Relaxed surfaces of Mg3In (Pm-3m)

Miller indices refer to the conventional cell with roughly a = 4.5 Å. A slab's termination, or an adsorbate's site, needn't be the most stable one. Unless it was free, the lattice is the bulk crystal's, which may come from another functional.

A (111) slab (6 In and 18 Mg atoms), relaxed in r2SCAN:
24
Lattice="6.3124 0 0 3.1562 5.4667 0 0 0 27.2252" pbc="T T F"
Mg 1.587 0.916 7.149
Mg 4.726 0.916 7.149
Mg 3.156 3.634 7.149
In 6.312 3.644 7.164
In 3.156 1.822 9.754
Mg 6.312 1.82 9.752
Mg 4.732 4.557 9.752
Mg 7.893 4.557 9.752
In 0 0 12.309
Mg 3.156 0.002 12.332
Mg 1.58 2.732 12.332
Mg 4.732 2.732 12.332
Mg 1.58 0.912 14.894
Mg 4.732 0.912 14.894
Mg 3.156 3.642 14.894
In 6.312 3.644 14.916
In 3.156 1.822 17.471
Mg 6.312 1.825 17.473
Mg 4.736 4.554 17.473
Mg 7.888 4.554 17.473
In 0 0 20.061
Mg 3.156 0.01 20.076
Mg 1.587 2.728 20.076
Mg 4.726 2.728 20.076

A (110) slab (10 In and 30 Mg atoms), relaxed in r2SCAN:
40
Lattice="6.3124 0 0 0 8.9271 0 0 0 30.121" pbc="T T F"
Mg 0 0 7.283
In 3.156 0 7.364
Mg 1.563 2.2 8.774
Mg 4.749 2.2 8.774
Mg 1.563 6.728 8.774
Mg 4.749 6.728 8.774
In 0 4.464 10.184
Mg 3.156 4.464 10.306
In 0 0 10.443
Mg 3.156 0 10.454
Mg 1.57 2.257 11.936
Mg 4.742 2.257 11.936
Mg 1.57 6.671 11.936
Mg 4.742 6.671 11.936
Mg 0 0 13.508
In 3.156 0 13.51
Mg 0 4.464 13.474
In 3.156 4.464 13.476
Mg 1.578 2.232 15.061
Mg 4.734 2.232 15.061
Mg 1.578 6.695 15.061
Mg 4.734 6.695 15.061
In 0 0 16.645
Mg 3.156 0 16.647
In 0 4.464 16.611
Mg 3.156 4.464 16.613
Mg 1.586 2.207 18.185
Mg 4.726 2.207 18.185
Mg 1.586 6.72 18.185
Mg 4.726 6.72 18.185
Mg 0 4.464 19.668
In 3.156 4.464 19.678
Mg 0 0 19.815
In 3.156 0 19.937
Mg 1.593 2.264 21.347
Mg 4.72 2.264 21.347
Mg 1.593 6.663 21.347
Mg 4.72 6.663 21.347
In 0 4.464 22.757
Mg 3.156 4.464 22.838

A (221) slab (14 In and 42 Mg atoms), relaxed in r2SCAN:
56
Lattice="6.3124 0 0 0 18.9372 0 0 0 24.7549" pbc="T T F"
Mg 0 17.709 7.192
In 3.156 17.614 7.259
Mg 1.572 5.705 7.899
Mg 4.741 5.705 7.899
Mg 1.565 15.138 7.974
Mg 4.747 15.138 7.974
Mg 0 3.104 8.567
In 3.156 3.178 8.621
In 0 12.589 8.726
Mg 3.156 12.561 8.732
Mg 1.599 0.492 9.252
Mg 4.713 0.492 9.252
Mg 1.581 10.005 9.398
Mg 4.732 10.005 9.398
In 3.156 7.379 9.963
Mg 0 7.363 10.072
In 0 16.794 10.21
Mg 3.156 16.781 10.22
Mg 1.58 4.714 10.847
Mg 4.732 4.714 10.847
Mg 1.576 14.152 10.982
Mg 4.736 14.152 10.982
In 0 2.06 11.569
Mg 3.156 2.075 11.553
Mg 0 11.542 11.718
In 3.156 11.544 11.718
Mg 1.578 8.943 12.377
Mg 4.734 8.943 12.377
Mg 1.578 18.411 12.377
Mg 4.734 18.411 12.377
In 0 6.341 13.037
Mg 3.156 6.343 13.037
Mg 0 15.81 13.201
In 3.156 15.825 13.186
Mg 1.58 3.734 13.773
Mg 4.732 3.734 13.773
Mg 1.576 13.171 13.908
Mg 4.736 13.171 13.908
Mg 0 1.104 14.535
In 3.156 1.092 14.545
Mg 3.156 10.522 14.683
In 0 10.506 14.792
Mg 1.576 7.88 15.357
Mg 4.737 7.88 15.357
Mg 1.557 17.393 15.503
Mg 4.755 17.393 15.503
Mg 0 5.324 16.023
In 3.156 5.296 16.029
In 0 14.707 16.134
Mg 3.156 14.781 16.188
Mg 1.591 2.747 16.781
Mg 4.722 2.747 16.781
Mg 1.585 12.18 16.856
Mg 4.728 12.18 16.856
In 0 0.272 17.496
Mg 3.156 0.176 17.563

A (100) slab (4 In and 12 Mg atoms), relaxed in r2SCAN with the first 8 atoms held:
16
Lattice="4.4635 0 0 0 4.4635 0 0 0 29.9624" pbc="T T F"
In 0 0 11.634
Mg 2.232 2.232 11.634
Mg 2.232 0 13.865
Mg 0 2.232 13.865
In 0 0 16.097
Mg 2.232 2.232 16.097
Mg 2.232 0 18.329
Mg 0 2.232 18.329
Mg 2.232 2.232 7.1
In 0 0 7.208
Mg 2.232 0 9.386
Mg 0 2.232 9.386
In 0 0 20.567
Mg 2.232 2.232 20.558
Mg 2.232 0 22.77
Mg 0 2.232 22.77
